Relaxed crystal structures

LiNi3AlO5 (Cm), relaxed in r2SCAN+U:
{"group": "Cm", "cell": {"a": 9.193, "b": 4.1, "c": 6.558, "beta": 135.38}, "sites": [["Li", "2a", 0, 0, 0], ["Al", "2a", 0.205, 0, 0.8082], ["Ni", "2a", 0.3985, 0, 0.6038], ["Ni", "2a", 0.603, 0, 0.4018], ["Ni", "2a", 0.7929, 0, 0.196], ["O", "2a", 0.4807, 0, -0.0081], ["O", "2a", 0.6957, 0, 0.7991], ["O", "2a", 0.9174, 0, 0.6062], ["O", "2a", 0.1102, 0, 0.4393], ["O", "2a", 0.2941, 0, 0.1736]]}
